Crystal record: RbCuWO4 (I-4)

This crystal was modelled from RbLiWO4 (I-4; itself a constructed crystal) by replacing Li by Cu.

Method
The geometry is from PBEsol (VASP, 520 eV cutoff) under symmetry constraints. Single-point runs followed with the hybrid HSE06 (VASP). Values from the machine-learned potential CHGNet 0.3.0 and r2SCAN (VASP) follow a separate relaxation.

Computing times, on virtual CPUs of a shared AMD EPYC server
Method | k-points | One run
PBEsol (VASP) | 6×6×6 | 60 s on 1 CPU
r2SCAN (VASP) | 6×6×6 | 3.2 min on 2 CPUs
OFR2 (VASP) | 6×6×6 | 1.8 min on 2 CPUs
DD-RSH-CAM (VASP) | 3×3×3 | 3.4 min on 8 CPUs
HSE06 (VASP) | 3×3×3 | 3 min on 8 CPUs
CHGNet 0.3.0 | n/a | under 1 s on 1 CPU
One run is the wall time to compute the 7-atom cell from scratch, at fixed geometry with those k-points, plus any analysis of its bands, orbitals and charges, which differs between methods. One run of DD-RSH-CAM (VASP) leaves out the run for its permittivity. Semilocal runs correct the energies, forces and stresses of HSE06 (VASP) for a coarse k-mesh, and a single run's time leaves them out.

Spin-orbit coupling is left out of the properties listed below, though the crystal holds W. The HSE06 k-mesh is coarse, which can put its gap about 0.05 eV off.

Structure
data_RbCuWO4
_symmetry_space_group_name_H-M 'I-4'
_symmetry_Int_Tables_number 82
_cell_length_a 5.824
_cell_length_b 5.824
_cell_length_c 7.695
_cell_angle_alpha 90
_cell_angle_beta 90
_cell_angle_gamma 90
loop_
_atom_site_label
_atom_site_fract_x
_atom_site_fract_y
_atom_site_fract_z
Cu1 0.5 0 0.25
O1 0.2203 0.1228 0.3642
Rb1 0 0 0
W1 0 0 0.5

Rb has 8 O at 2.93 to 3.16 Å; Cu has 4 O at 1.98 Å; W has 4 O at 1.80 Å.

Stability
At 0 K, PBEsol finds no imaginary vibration at the zone centre, though CHGNet 0.3.0 finds it unstable against strain.

Properties
Property | Method and value
Band gap (eV) | PBEsol gives 1.61, HSE06 gives 3.07, r2SCAN gives 1.85
Formation energy (eV/atom) | PBEsol gives −1.774
Volume per atom (Å³) | PBEsol gives 18.65, CHGNet 0.3.0 gives 20.59, r2SCAN gives 18.73
Mean static permittivity | PBEsol gives 8.0
Bulk modulus (GPa) | PBEsol gives 21, r2SCAN gives 23
Harmonic-mean electron mass (m_e) | PBEsol gives 0.677
Long-wavelength refractive index | PBEsol gives 2.01

In PBEsol the gap is indirect; the valence edge is mainly Cu d. The hybrid DD-RSH-CAM in the program VASP disagrees on the band gap, giving 4.86 eV.